Relaxed structures from a DFT study of interstitial H in amorphous In-Ga-Zn oxide (In:Ga:Zn = 2:1:3)

They can include metastable forms and reference structures, such as a clean host or a free molecule. Learned potentials proposed many of the starting structures, and made any amorphous part.

A periodic cell (Ga12HIn24O90Zn36, charge +1), relaxed in HSE06:
163
Lattice="12.759 0 0 0 12.759 0 0 0 12.759" pbc="T T T"
O 3.212 2.077 0.138
Zn 4.583 3.434 0.108
O 9.949 3.66 0.057
O 7.182 4.635 0.248
Zn 9.197 0.29 0.448
O 5.587 0.448 0.484
O 3.39 4.921 0.545
Zn 10.508 5.545 0.535
Zn 1.254 11.586 0.575
Zn 11.553 2.7 0.744
Ga 12.076 9.233 0.652
Ga 8.325 3.333 0.827
Zn 6.468 11.471 0.948
O 10.874 10.607 0.974
In 1.278 4.974 1.052
O 0.968 9.764 1.103
O 6.458 7.115 1.294
O 5.294 9.895 1.277
Zn 2.259 8.436 1.351
Zn 1.776 1.878 1.467
O 12.022 4.654 1.515
H 7.399 6.911 1.489
O 11.459 7.744 1.475
O 9.111 6.161 1.845
Zn 9.557 8.04 1.773
O 1.088 0.157 1.908
Zn 6.17 5.071 1.894
O 5.298 3.298 1.98
O 1.622 6.752 2.184
O 9.125 12.523 2.279
In 5.633 1.248 2.414
O 8.21 2.583 2.488
O 1.686 3.573 2.621
Zn 5.711 8.504 2.585
Zn 4.222 10.76 2.617
Ga 10.095 11.032 2.602
O 11.501 2.039 2.691
O 5.808 11.906 2.922
O 3.592 1.367 3.013
Zn 12.542 7.328 2.977
O 3.53 8.553 2.972
O 9.192 9.482 2.982
Zn 9.712 1.413 3.064
Zn 12.625 0.506 3.33
In 3.654 3.545 3.254
O 4.35 5.599 3.446
Ga 2.996 6.801 3.406
In 11.797 4.037 3.512
Ga 8.867 5.704 3.568
O 7.136 5.022 3.668
O 2.831 11.164 3.765
O 11.291 11.653 3.924
O 0.247 8.936 4.004
Ga 2.823 0.201 4.194
O 12.31 5.931 4.215
O 6.478 8.162 4.285
O 6.32 1.458 4.397
O 9.729 4.302 4.474
Zn 5.952 6.283 4.521
In 7.861 2.999 4.566
In 2.145 9.417 4.73
O 1.253 0.926 4.842
O 9.267 6.998 4.779
In 8.503 8.926 4.904
Ga 11.981 10.122 4.928
O 9.405 1.445 5.037
In 6.17 12.086 4.953
O 2.374 7.082 5.113
O 8.05 11.13 5.18
O 12.366 3.285 5.311
O 3.572 3.279 5.364
O 4.064 0.105 5.635
In 9.834 12.161 5.654
In 1.547 3.029 5.751
O 10.406 9.878 5.821
O 0.572 10.892 5.886
Zn 10.914 2.256 6.05
In 0.476 6.389 5.96
Zn 9.967 5.725 6.065
In 5.189 1.967 6.169
Zn 3.491 5.8 6.248
O 5.534 10.318 6.231
O 6.727 3.383 6.261
O 5.31 6.337 6.373
Zn 0.623 0.018 6.53
Zn 5.774 8.354 6.537
O 11.447 0.384 6.651
O 2.775 9.533 6.678
O 1.864 5.031 6.907
O 7.78 8.652 6.921
O 6.428 0.022 7.01
O 0.008 8.218 7
O 11.526 5.805 7.138
In 3.817 11.256 7.058
Zn 6.674 5.025 7.193
In 7.42 10.819 7.259
O 0.991 2.139 7.53
O 8.56 5.54 7.54
O 9.347 11.597 7.733
In 0.964 9.929 7.758
Zn 10.419 9.891 7.833
O 10.686 2.86 7.9
O 2.039 12.214 7.965
O 4.547 1.845 8.181
Ga 11.774 7.242 8.228
Zn 8.329 7.383 8.34
Zn 9.374 4.078 8.511
O 5.355 8.18 8.582
In 10.87 0.072 8.662
In 2.536 1.448 8.692
Ga 12.35 2.769 8.677
O 11.933 10.859 8.685
Zn 5.621 0.235 8.756
O 10.227 8.123 8.754
Zn 1.798 5.001 8.957
O 5.833 4.974 8.977
O 4.364 11.157 9.11
O 7.217 10.345 9.233
Ga 4.961 6.594 9.369
Zn 4.706 3.381 9.491
O 0.232 6.88 9.511
O 12.326 1.198 9.64
Ga 5.511 9.766 9.554
O 2.781 3.37 9.745
O 0.176 4.135 9.658
O 3.165 6.291 9.667
O 1.68 9.637 9.706
O 9.399 0.685 10.01
O 8.694 3.59 10.214
O 7.996 6.948 10.315
In 2.254 11.494 10.321
O 6.449 0.131 10.383
In 8.195 11.769 10.389
O 2.768 0.704 10.584
Zn 11.814 10.64 10.65
O 9.832 10.308 10.715
Zn 12.316 5.479 10.825
In 7.104 4.808 10.887
In 9.968 7.972 10.903
In 1.133 8.057 10.942
Ga 9.464 2.182 11.21
O 5.61 3.208 11.206
O 5.446 6.385 11.226
O 5.649 9.34 11.319
Zn 2.063 2.6 11.376
O 10.722 6.182 11.507
O 0.389 11.794 11.505
Zn 12.475 0.866 11.563
O 12.033 8.877 11.574
Zn 6.372 1.46 11.685
In 3.357 6.195 11.761
In 6.861 7.805 11.948
O 1.159 6.036 11.958
O 2.886 8.202 12.249
O 10.701 1.19 12.33
O 3.082 11.327 12.338
Zn 3.828 0.35 12.357
Zn 4.144 9.73 12.414
O 8.089 1.815 12.477
O 0.536 2.447 12.56
Zn 9.336 10.246 12.613
O 8.004 11.593 12.553
O 8.752 8.395 12.674

A periodic cell (Ga12HIn24O90Zn36, charge -1), relaxed in r2SCAN:
163
Lattice="12.759 0 0 0 12.759 0 0 0 12.759" pbc="T T T"
O 3.26 2.145 0.138
Zn 4.655 3.507 0.098
O 7.307 4.66 0.156
Zn 9.278 0.262 0.385
O 5.645 0.552 0.517
Zn 10.541 5.526 0.485
Zn 1.268 11.58 0.539
O 3.386 4.926 0.591
Ga 12.081 9.199 0.635
Zn 11.587 2.677 0.691
Ga 8.361 3.308 0.783
O 10.908 10.613 0.93
In 1.28 5.005 1.039
O 0.995 9.745 1.006
Zn 6.544 11.591 0.998
O 6.085 7.099 1.25
O 5.348 10.048 1.314
Zn 1.788 1.881 1.424
Zn 2.322 8.463 1.352
O 12.027 4.624 1.455
O 11.452 7.717 1.462
O 1.07 0.17 1.84
Zn 6.393 5.274 1.783
Zn 9.506 7.935 1.771
O 9.229 6.024 1.87
O 5.391 3.487 1.957
O 1.645 6.776 2.178
O 9.113 12.487 2.221
In 5.827 1.435 2.438
O 8.125 2.514 2.449
Zn 5.66 8.476 2.505
O 11.487 2.025 2.634
O 1.643 3.546 2.586
Ga 10.114 11.005 2.56
Zn 4.334 10.883 2.669
O 3.691 1.391 2.924
O 3.565 8.575 2.934
Zn 9.706 1.375 2.993
Zn 12.553 7.355 2.978
O 9.234 9.444 2.953
O 5.921 12.084 2.969
In 3.652 3.583 3.133
Zn 12.642 0.503 3.296
In 11.808 4.051 3.464
Ga 2.952 6.878 3.495
Ga 8.899 5.711 3.602
O 7.159 5.021 3.716
O 0.219 9.052 3.849
O 2.924 11.246 3.794
O 4.158 5.567 3.87
O 11.292 11.676 3.88
Ga 2.941 0.308 4.202
O 12.4 5.92 4.184
O 6.494 8.219 4.222
O 6.317 1.678 4.533
O 9.776 4.292 4.476
Zn 5.978 6.364 4.466
In 7.983 3.023 4.642
In 2.122 9.508 4.728
O 1.283 0.916 4.784
O 9.326 7.01 4.796
In 8.475 8.926 4.872
Ga 11.97 10.131 4.886
O 9.438 1.386 4.961
In 6.179 12.213 5.022
O 2.245 7.369 5.091
O 3.51 3.181 5.221
O 8.03 11.146 5.163
O 12.326 3.241 5.255
In 9.842 12.12 5.626
O 4.131 0.204 5.679
In 1.511 3.021 5.679
O 10.401 9.886 5.793
O 0.575 10.9 5.841
Zn 10.929 2.189 5.989
In 0.583 6.423 5.953
Zn 3.817 5.151 6.072
Zn 9.988 5.736 6.131
O 5.539 10.337 6.247
O 5.408 6.383 6.34
In 5.316 2.152 6.358
Zn 0.661 0.026 6.489
O 11.479 0.333 6.6
Zn 5.736 8.36 6.55
O 7.363 3.245 6.661
O 2.786 9.614 6.704
O 1.969 4.991 6.797
H 4.911 3.989 6.942
O 7.781 8.651 6.913
O 12.727 8.276 6.968
O 6.481 0.044 7.087
Zn 6.675 5.051 7.121
O 11.621 5.792 7.091
In 3.844 11.316 7.076
In 7.428 10.796 7.264
O 0.95 2.14 7.478
O 8.566 5.57 7.518
O 9.363 11.573 7.73
O 10.606 2.758 7.825
Zn 10.435 9.869 7.814
In 0.971 9.952 7.758
O 2.038 12.245 7.96
Zn 8.908 3.662 8.137
Ga 11.786 7.239 8.194
O 4.558 1.759 8.297
Zn 8.314 7.358 8.332
In 10.89 0.08 8.628
Ga 12.28 2.815 8.603
O 5.35 8.189 8.587
In 2.488 1.487 8.701
O 10.229 8.11 8.722
O 11.937 10.859 8.68
Zn 5.603 0.167 8.828
Zn 1.852 5.03 8.862
O 5.906 4.992 8.973
O 7.222 10.321 9.245
O 4.371 11.144 9.165
Ga 4.965 6.582 9.348
Zn 4.741 3.413 9.459
O 0.199 4.17 9.543
O 0.271 6.901 9.465
O 12.328 1.251 9.605
Ga 5.528 9.73 9.614
O 2.805 3.412 9.717
O 3.166 6.298 9.67
O 1.702 9.649 9.708
O 9.404 0.663 9.976
O 8.656 3.491 10.066
O 7.998 6.959 10.332
In 2.329 11.499 10.325
In 8.214 11.742 10.392
O 6.446 0.082 10.452
O 2.758 0.741 10.61
Zn 11.821 10.631 10.649
O 9.842 10.282 10.721
In 7.196 4.839 10.794
Zn 12.346 5.481 10.75
In 9.943 7.948 10.883
In 1.165 8.06 10.939
Ga 9.487 2.185 11.145
O 5.634 3.235 11.19
O 5.45 6.35 11.194
Zn 2.123 2.65 11.364
O 5.692 9.307 11.375
Zn 12.543 0.871 11.509
O 10.756 6.159 11.469
O 12.03 8.855 11.547
O 0.414 11.79 11.464
Zn 6.384 1.499 11.662
In 3.411 6.222 11.794
O 1.178 6.044 11.927
In 6.821 7.703 12.128
O 2.934 8.24 12.24
O 10.753 1.166 12.272
Zn 3.869 0.395 12.423
O 8.131 1.788 12.437
O 3.132 11.37 12.36
O 0.569 2.453 12.506
Zn 4.208 9.771 12.47
Zn 9.328 10.193 12.629
O 8.043 11.583 12.555
O 9.981 3.625 12.729
O 8.771 8.347 12.703

A periodic cell (Ga12HIn24O90Zn36, charge -1), relaxed in HSE06:
163
Lattice="12.759 0 0 0 12.759 0 0 0 12.759" pbc="T T T"
O 3.24 2.103 0.108
Zn 4.63 3.462 0.092
O 7.271 4.681 0.175
Zn 9.255 0.275 0.406
O 3.356 4.895 0.494
Zn 10.498 5.51 0.486
O 5.614 0.555 0.577
Ga 12.078 9.227 0.626
Zn 1.257 11.599 0.552
Zn 11.57 2.692 0.673
Ga 8.327 3.332 0.796
O 10.889 10.62 0.924
In 1.262 5.041 0.998
Zn 6.528 11.604 1.027
O 0.946 9.803 1.122
O 6.104 7.148 1.214
Zn 2.278 8.512 1.339
O 5.324 10.051 1.325
Zn 1.744 1.914 1.37
O 12.018 4.647 1.446
O 11.454 7.776 1.495
Zn 6.247 5.296 1.794
Zn 9.505 7.951 1.762
O 1.129 0.189 1.862
O 5.38 3.44 1.934
O 9.226 6.052 1.867
O 1.659 6.8 2.137
O 9.148 12.494 2.239
In 5.791 1.436 2.51
O 8.169 2.529 2.457
O 1.65 3.571 2.458
Zn 5.713 8.49 2.502
O 11.522 2.033 2.616
Ga 10.128 11.005 2.566
Zn 4.304 10.894 2.678
O 9.203 9.463 2.943
Zn 9.743 1.385 2.994
Zn 12.573 7.338 2.955
O 3.475 8.675 2.988
O 5.893 12.075 2.992
O 3.733 1.502 3.096
In 3.631 3.688 3.077
Zn 12.721 0.572 3.318
O 4.411 5.737 3.305
Ga 3.022 6.881 3.385
In 11.816 4.053 3.451
Ga 8.886 5.699 3.579
O 7.177 4.986 3.742
O 2.934 11.292 3.846
O 11.329 11.629 3.878
O 0.298 8.926 4.015
O 12.459 5.901 4.163
Ga 2.978 0.343 4.283
O 6.47 8.215 4.258
O 9.798 4.306 4.447
Zn 5.962 6.322 4.45
O 6.429 1.599 4.569
In 8.032 3.015 4.617
In 2.203 9.48 4.695
O 1.33 0.979 4.837
O 9.303 7.016 4.759
In 8.483 8.925 4.861
Ga 12.019 10.12 4.902
O 9.487 1.369 4.955
In 6.192 12.169 5.026
O 3.233 3.839 5.083
O 2.433 7.109 5.102
O 12.319 3.207 5.221
O 8.05 11.141 5.178
In 9.875 12.109 5.608
O 4.183 0.183 5.735
In 1.476 3.16 5.761
O 10.43 9.872 5.777
In 0.54 6.474 5.935
O 0.597 10.917 5.856
Zn 10.934 2.192 6.021
Zn 3.517 5.564 6.064
Zn 9.918 5.753 6.121
O 5.33 6.31 6.307
O 5.564 10.349 6.264
Zn 0.666 0.052 6.489
Zn 5.78 8.328 6.507
O 11.48 0.327 6.619
In 5.69 1.985 6.565
H 5.047 3.666 6.585
O 7.569 3.2 6.688
O 2.789 9.565 6.663
O 7.793 8.65 6.899
O 1.803 5.105 6.982
O 11.56 5.846 7.048
O 12.753 8.273 7.001
O 6.521 0.045 7.141
Zn 6.623 4.949 7.09
In 3.832 11.277 7.055
In 7.461 10.779 7.262
O 0.986 2.162 7.508
O 8.499 5.581 7.503
In 0.979 9.967 7.74
O 9.38 11.557 7.698
Zn 10.455 9.857 7.793
O 10.654 2.782 7.852
O 2.055 12.221 7.948
Zn 8.955 3.683 8.156
Ga 11.773 7.232 8.197
Zn 8.306 7.343 8.335
O 4.606 1.687 8.395
In 10.865 0.061 8.624
O 5.38 8.137 8.555
In 2.537 1.463 8.678
Ga 12.306 2.785 8.655
O 10.225 8.11 8.733
O 11.936 10.849 8.68
Zn 5.553 0.042 8.917
O 5.842 4.942 8.937
Zn 1.787 5.053 8.964
O 4.372 11.085 9.13
O 7.209 10.344 9.236
Ga 4.952 6.548 9.336
Zn 4.724 3.362 9.504
O 0.236 6.871 9.474
O 12.317 1.19 9.588
Ga 5.537 9.68 9.579
O 2.793 3.393 9.706
O 0.171 4.112 9.664
O 3.152 6.344 9.705
O 1.697 9.646 9.685
O 9.376 0.64 9.973
O 8.645 3.497 10.08
O 7.987 6.942 10.336
In 2.276 11.489 10.338
In 8.2 11.728 10.427
O 6.425 0.024 10.53
O 2.729 0.708 10.582
Zn 11.81 10.61 10.638
O 9.826 10.267 10.731
In 7.164 4.809 10.811
Zn 12.308 5.484 10.789
In 1.167 8.045 10.899
In 9.92 7.951 10.881
Ga 9.45 2.173 11.149
O 5.649 3.208 11.204
O 5.457 6.322 11.171
Zn 2.094 2.621 11.341
O 5.679 9.256 11.337
Zn 12.499 0.851 11.497
O 10.732 6.191 11.49
O 0.393 11.772 11.485
O 12.065 8.86 11.554
Zn 6.376 1.468 11.708
In 3.425 6.267 11.802
O 1.169 6.081 11.917
In 6.832 7.682 12.103
O 2.909 8.265 12.247
O 10.716 1.174 12.255
O 3.119 11.349 12.339
Zn 3.863 0.365 12.422
O 8.115 1.8 12.457
O 0.534 2.42 12.474
Zn 4.231 9.771 12.452
Zn 9.312 10.189 12.64
O 8.034 11.581 12.584
O 9.951 3.625 12.743
O 8.765 8.349 12.686

A periodic cell (Ga12HIn24O90Zn36, charge -1), relaxed in r2SCAN:
163
Lattice="12.759 0 0 0 12.759 0 0 0 12.759" pbc="T T T"
O 10.01 3.623 0.005
O 3.265 2.146 0.124
Zn 4.667 3.496 0.132
O 7.268 4.676 0.161
Zn 9.242 0.283 0.428
O 5.626 0.495 0.461
Zn 10.59 5.526 0.485
Ga 12.127 9.203 0.596
Zn 1.308 11.578 0.559
Zn 11.607 2.666 0.72
O 3.437 4.938 0.669
Ga 8.364 3.361 0.784
O 10.944 10.62 0.904
Zn 6.481 11.497 0.943
In 1.314 4.975 1.077
O 1.006 9.765 1.09
O 5.969 7.073 1.152
O 5.324 9.942 1.281
O 11.475 7.72 1.415
Zn 2.308 8.441 1.371
Zn 1.834 1.884 1.453
O 12.055 4.61 1.482
Zn 9.536 7.951 1.743
Zn 6.344 5.292 1.795
O 9.265 6.039 1.846
O 1.123 0.165 1.883
O 5.395 3.426 2
O 1.625 6.76 2.206
O 9.144 12.504 2.259
In 5.724 1.329 2.38
O 8.189 2.585 2.45
Zn 5.706 8.388 2.502
Ga 10.172 11.031 2.539
Zn 4.275 10.731 2.641
O 11.481 2.023 2.651
O 1.695 3.542 2.657
O 9.31 9.462 2.934
O 5.834 11.966 2.894
O 3.641 1.391 2.97
Zn 9.691 1.407 3.043
Zn 12.526 7.35 2.963
O 3.552 8.54 2.989
In 3.699 3.569 3.227
Zn 12.633 0.516 3.289
In 11.714 4.054 3.478
Ga 2.949 6.834 3.502
Ga 8.865 5.738 3.561
O 7.101 5.138 3.659
O 2.866 11.164 3.754
O 0.208 9.014 3.895
O 11.326 11.703 3.881
O 4.12 5.533 4.005
Ga 2.868 0.21 4.151
O 12.208 5.953 4.19
O 6.569 8.244 4.199
O 6.335 1.498 4.397
In 7.841 3.06 4.542
O 9.683 4.311 4.493
In 2.119 9.419 4.734
O 1.264 0.894 4.795
O 9.278 7.03 4.774
In 8.549 8.988 4.849
Zn 6.241 6.408 4.905
Ga 11.988 10.161 4.885
In 6.179 12.105 4.926
O 9.38 1.452 5.012
O 2.17 7.238 5.104
O 8.067 11.173 5.148
O 12.269 3.224 5.245
O 3.545 3.191 5.395
O 4.086 0.112 5.616
In 9.859 12.18 5.623
In 1.452 2.949 5.67
O 10.42 9.932 5.791
Zn 3.38 5.223 5.902
In 0.429 6.386 5.947
O 0.584 10.903 5.867
Zn 10.851 2.253 6.056
Zn 9.947 5.767 6.071
In 5.237 1.959 6.21
O 5.576 10.342 6.22
O 6.767 3.394 6.295
Zn 0.645 0.017 6.534
Zn 5.936 8.408 6.509
O 11.466 0.389 6.633
O 2.783 9.56 6.692
O 1.659 4.868 6.804
H 4.962 6.496 6.813
O 7.907 8.743 6.922
O 6.437 0.059 7.018
O 12.687 8.246 6.99
Zn 6.757 5.124 7.097
In 3.845 11.261 7.064
O 11.498 5.781 7.152
O 4.192 6.159 7.324
In 7.454 10.876 7.263
O 0.966 2.054 7.487
O 8.631 5.581 7.588
O 9.382 11.614 7.728
In 0.966 9.914 7.754
Zn 10.42 9.876 7.807
O 10.7 2.832 7.914
O 2.07 12.215 7.98
O 4.577 1.819 8.211
Ga 11.745 7.232 8.236
Zn 8.277 7.427 8.375
Zn 9.443 4.118 8.517
O 5.488 8.163 8.545
In 10.905 0.064 8.666
In 2.545 1.476 8.686
Ga 12.379 2.753 8.664
O 11.944 10.846 8.677
Zn 5.618 0.199 8.787
O 10.222 8.141 8.76
O 5.941 4.931 8.92
Zn 1.804 5.066 8.899
Ga 4.8 6.525 9.149
O 4.412 11.133 9.129
O 7.257 10.358 9.234
Zn 4.767 3.41 9.448
O 0.261 6.814 9.45
O 12.375 1.184 9.644
Ga 5.571 9.709 9.571
O 2.828 3.417 9.691
O 0.236 4.089 9.669
O 1.724 9.619 9.689
O 3.041 6.38 9.804
O 9.43 0.689 10.012
O 8.743 3.58 10.191
O 8.028 6.973 10.338
In 2.326 11.486 10.302
O 6.476 0.134 10.4
In 8.231 11.764 10.411
O 2.794 0.732 10.591
Zn 11.859 10.601 10.646
O 9.87 10.3 10.743
In 7.136 4.857 10.783
Zn 12.375 5.448 10.826
In 1.256 7.964 10.871
In 9.96 7.956 10.915
O 5.445 6.35 11.067
Ga 9.522 2.195 11.207
O 5.621 3.23 11.201
Zn 2.112 2.67 11.347
O 5.701 9.33 11.342
O 10.754 6.143 11.456
O 12.107 8.824 11.518
O 0.441 11.766 11.483
Zn 12.547 0.837 11.559
Zn 6.4 1.507 11.659
In 3.501 6.225 11.867
O 1.197 6 11.977
In 6.8 7.7 12.071
Zn 3.859 0.398 12.35
O 10.761 1.15 12.321
O 2.931 8.223 12.277
O 3.137 11.358 12.334
Zn 4.194 9.744 12.43
O 8.129 1.811 12.465
O 0.592 2.426 12.537
Zn 9.336 10.209 12.641
O 8.032 11.59 12.569
O 8.748 8.368 12.704

A periodic cell (Ga12HIn24O90Zn36, charge -1), relaxed in HSE06:
163
Lattice="12.759 0 0 0 12.759 0 0 0 12.759" pbc="T T T"
O 10.018 3.623 -0.001
O 3.264 2.117 0.12
Zn 4.647 3.485 0.145
O 7.27 4.656 0.167
Zn 9.238 0.28 0.436
O 5.62 0.495 0.48
Zn 10.597 5.524 0.486
O 3.416 4.939 0.6
Ga 12.112 9.211 0.614
Zn 1.297 11.567 0.55
Zn 11.613 2.671 0.716
Ga 8.385 3.364 0.79
O 10.93 10.623 0.913
Zn 6.472 11.501 0.956
In 1.321 5.004 1.072
O 5.996 7.064 1.122
O 1.005 9.75 1.067
O 5.311 9.953 1.271
Zn 1.807 1.882 1.425
O 11.472 7.734 1.433
Zn 2.31 8.428 1.358
O 12.072 4.617 1.483
Zn 9.533 7.959 1.74
Zn 6.358 5.288 1.797
O 1.106 0.162 1.866
O 9.278 6.044 1.852
O 5.366 3.406 2.018
O 1.623 6.767 2.21
O 9.156 12.518 2.268
In 5.655 1.305 2.398
O 8.244 2.636 2.467
Zn 5.724 8.382 2.459
Ga 10.169 11.041 2.547
O 11.494 2.037 2.65
O 1.699 3.54 2.604
Zn 4.271 10.69 2.676
O 9.327 9.469 2.946
O 5.805 11.955 2.921
O 3.614 1.377 2.997
Zn 12.53 7.363 2.977
O 3.569 8.531 2.962
Zn 9.705 1.42 3.055
In 3.668 3.549 3.233
Zn 12.643 0.526 3.289
In 11.735 4.06 3.474
Ga 2.935 6.857 3.516
Ga 8.884 5.726 3.558
O 7.114 5.149 3.658
O 2.855 11.153 3.778
O 0.187 9.047 3.889
O 11.312 11.716 3.894
O 4.024 5.496 3.999
O 6.622 8.283 4.137
Ga 2.868 0.195 4.183
O 12.226 5.95 4.197
O 6.335 1.49 4.384
In 7.836 3.062 4.528
O 9.698 4.312 4.497
O 1.269 0.885 4.814
O 9.238 7.02 4.789
In 8.554 8.999 4.848
In 2.077 9.445 4.755
Zn 6.371 6.489 4.916
Ga 11.969 10.177 4.89
In 6.189 12.102 4.934
O 9.378 1.459 5.019
O 2.139 7.302 5.091
O 12.29 3.204 5.221
O 8.072 11.186 5.153
O 3.535 3.148 5.398
O 4.098 0.094 5.629
In 9.852 12.195 5.629
In 1.451 2.937 5.697
O 10.41 9.938 5.792
Zn 3.412 5.173 5.897
In 0.443 6.398 5.946
O 0.562 10.899 5.885
Zn 10.855 2.265 6.054
Zn 9.957 5.759 6.071
In 5.25 1.94 6.205
O 5.587 10.346 6.238
O 6.753 3.391 6.264
Zn 0.633 0.012 6.546
O 11.454 0.396 6.644
Zn 5.955 8.416 6.572
O 2.763 9.585 6.697
O 1.67 4.872 6.774
H 4.98 6.491 6.78
O 7.93 8.764 6.933
O 6.45 0.065 7.01
O 12.7 8.255 6.996
Zn 6.771 5.097 7.118
O 11.518 5.814 7.139
In 3.849 11.251 7.069
O 4.247 6.114 7.3
In 7.464 10.886 7.258
O 0.977 2.056 7.507
O 8.647 5.565 7.595
O 9.381 11.625 7.715
In 0.959 9.915 7.764
Zn 10.414 9.881 7.807
O 10.712 2.86 7.904
O 2.075 12.218 7.979
O 4.586 1.809 8.198
Ga 11.762 7.245 8.237
Zn 8.315 7.41 8.368
Zn 9.438 4.104 8.546
O 5.472 8.162 8.562
In 10.887 0.064 8.663
In 2.567 1.461 8.673
Ga 12.38 2.754 8.667
O 11.934 10.856 8.678
Zn 5.632 0.19 8.786
O 10.235 8.14 8.773
O 5.955 4.908 8.938
Zn 1.823 5.036 8.885
Ga 4.82 6.502 9.138
O 4.415 11.134 9.119
O 7.238 10.397 9.225
Zn 4.77 3.387 9.461
O 0.263 6.857 9.467
O 12.334 1.191 9.639
O 0.229 4.114 9.636
Ga 5.571 9.716 9.568
O 2.828 3.382 9.679
O 1.701 9.631 9.699
O 3.069 6.328 9.772
O 9.421 0.677 10.017
O 8.727 3.568 10.211
O 8.033 6.965 10.344
In 2.298 11.49 10.303
O 6.48 0.147 10.407
In 8.218 11.767 10.427
O 2.789 0.717 10.571
Zn 11.839 10.599 10.644
O 9.849 10.3 10.738
In 7.121 4.84 10.804
Zn 12.392 5.47 10.816
In 9.952 7.944 10.919
In 1.218 7.999 10.903
O 5.448 6.345 11.06
Ga 9.512 2.183 11.216
O 5.616 3.221 11.215
Zn 2.122 2.636 11.342
O 5.708 9.321 11.331
Zn 12.524 0.836 11.55
O 10.765 6.153 11.458
O 12.084 8.837 11.537
O 0.426 11.769 11.477
Zn 6.411 1.505 11.68
In 3.49 6.235 11.824
O 1.192 6.036 11.979
In 6.803 7.694 12.049
Zn 3.862 0.376 12.34
O 10.747 1.153 12.32
O 2.928 8.222 12.254
O 3.127 11.348 12.309
Zn 4.199 9.742 12.414
O 8.134 1.812 12.485
O 0.583 2.415 12.511
Zn 9.332 10.205 12.634
O 8.029 11.588 12.577
O 8.745 8.366 12.694

A periodic cell (Ga12HIn24O90Zn36, charge -1), relaxed in r2SCAN:
163
Lattice="12.759 0 0 0 12.759 0 0 0 12.759" pbc="T T T"
O 3.206 2.142 0.133
Zn 4.585 3.505 0.088
O 7.299 4.653 0.218
Zn 9.234 0.243 0.498
O 5.525 0.519 0.496
Zn 10.53 5.493 0.493
O 3.338 4.912 0.619
Ga 12.053 9.243 0.632
Zn 1.288 11.605 0.554
Zn 11.591 2.651 0.75
Ga 8.375 3.331 0.826
O 10.859 10.645 0.932
Zn 6.475 11.611 0.93
In 1.237 5.017 1.054
O 6.131 7.168 1.142
O 0.903 9.832 1.157
Zn 2.215 8.515 1.341
Zn 1.759 1.951 1.442
O 5.311 10.083 1.372
O 12.002 4.634 1.505
O 11.417 7.772 1.476
O 0.941 0.269 1.742
Zn 9.466 7.925 1.742
Zn 6.29 5.334 1.774
O 5.358 3.492 1.943
O 9.242 6.016 1.863
O 1.601 6.809 2.177
In 5.669 1.474 2.348
Zn 6.023 8.548 2.397
O 9.118 12.471 2.376
O 8.205 2.548 2.478
O 1.625 3.598 2.626
Ga 10.144 10.96 2.596
O 11.495 2.047 2.693
Zn 4.173 10.605 2.824
O 3.651 1.515 3.026
Zn 12.502 7.33 2.965
O 3.299 8.743 3.044
O 9.176 9.432 2.952
Zn 9.738 1.411 3.078
In 3.644 3.748 3.161
Zn 12.634 0.492 3.3
O 4.361 5.784 3.37
Ga 2.959 6.937 3.441
In 11.828 4.046 3.519
Ga 8.891 5.652 3.577
O 2.64 11.414 3.568
O 7.137 5.04 3.668
In 6.912 11.975 3.669
O 11.294 11.61 3.926
O 0.202 8.916 4.025
Ga 2.819 0.364 4.199
O 12.329 5.944 4.22
O 6.533 8.252 4.201
O 6.424 1.297 4.339
Zn 5.95 6.383 4.436
O 9.718 4.245 4.523
O 5.222 10.79 4.529
In 7.856 2.996 4.561
In 2.06 9.675 4.651
H 5.599 9.909 4.72
O 1.165 1.022 4.762
O 9.345 6.951 4.763
In 8.562 8.855 4.923
O 9.403 1.407 5.039
Ga 11.944 10.07 4.977
O 8.08 11.103 5.144
O 2.421 6.973 5.174
O 3.493 3.605 5.269
O 12.321 3.334 5.358
In 1.534 3.088 5.733
In 9.879 12.136 5.672
O 3.685 0.39 5.842
O 0.521 10.968 5.837
O 10.378 9.848 5.868
Zn 10.904 2.253 6.041
In 0.524 6.424 5.982
Zn 3.521 5.503 6.067
Zn 9.971 5.687 6.098
In 5.404 1.572 6.243
O 6.752 3.191 6.303
O 5.362 6.189 6.308
Zn 0.666 0.091 6.508
O 2.776 9.692 6.559
O 11.463 0.393 6.656
Zn 5.848 8.03 6.803
O 7.856 8.563 6.907
In 4.019 11.319 6.926
O 1.82 5.006 6.984
O 0.015 8.288 6.997
O 11.535 5.835 7.14
Zn 6.654 4.889 7.158
O 5.468 9.843 7.192
In 7.334 10.81 7.185
O 6.042 12.509 7.16
O 0.978 2.103 7.493
O 8.529 5.48 7.536
In 1.006 10.038 7.729
O 9.284 11.621 7.711
O 10.696 2.846 7.9
Zn 10.313 9.884 7.902
O 1.982 12.166 8.007
O 4.599 1.777 8.248
Ga 11.773 7.294 8.212
Zn 8.248 7.328 8.408
Zn 9.372 4.047 8.506
In 2.557 1.411 8.635
In 10.882 0.059 8.671
Ga 12.369 2.759 8.673
O 11.881 10.849 8.668
O 5.683 7.848 8.794
O 10.192 8.102 8.765
Zn 5.409 0.068 8.996
O 5.854 4.824 8.962
Zn 1.821 5.004 8.971
O 7.274 10.302 9.224
O 4.277 11.108 9.241
Ga 5.533 9.669 9.367
Zn 4.743 3.271 9.514
Ga 4.933 6.375 9.457
O 0.217 6.852 9.489
O 12.321 1.205 9.664
O 2.808 3.36 9.702
O 0.217 4.09 9.695
O 1.644 9.614 9.681
O 3.123 6.306 9.765
O 9.414 0.656 10.031
O 8.726 3.509 10.201
In 2.332 11.463 10.288
O 8.029 6.847 10.368
In 8.199 11.727 10.374
O 6.46 0.094 10.488
O 2.782 0.726 10.582
Zn 11.842 10.626 10.638
O 9.857 10.282 10.722
Zn 12.329 5.457 10.803
In 7.173 4.771 10.874
In 9.969 7.946 10.914
In 1.16 8.032 10.906
Ga 9.516 2.136 11.245
O 5.635 3.195 11.243
O 5.63 9.28 11.235
Zn 2.059 2.631 11.325
O 5.439 6.196 11.28
O 10.737 6.141 11.491
O 0.424 11.77 11.467
Zn 12.53 0.838 11.58
O 12.041 8.854 11.563
Zn 6.398 1.48 11.712
In 3.394 6.276 11.896
O 1.156 6.073 11.963
In 6.804 7.727 11.983
O 2.898 8.286 12.28
Zn 3.779 0.394 12.351
O 10.743 1.103 12.379
Zn 4.245 9.803 12.409
O 3.097 11.344 12.36
O 8.122 1.776 12.52
O 0.531 2.492 12.504
Zn 9.302 10.205 12.613
O 8.028 11.602 12.562
O 8.745 8.364 12.677
O 10.001 3.586 12.757
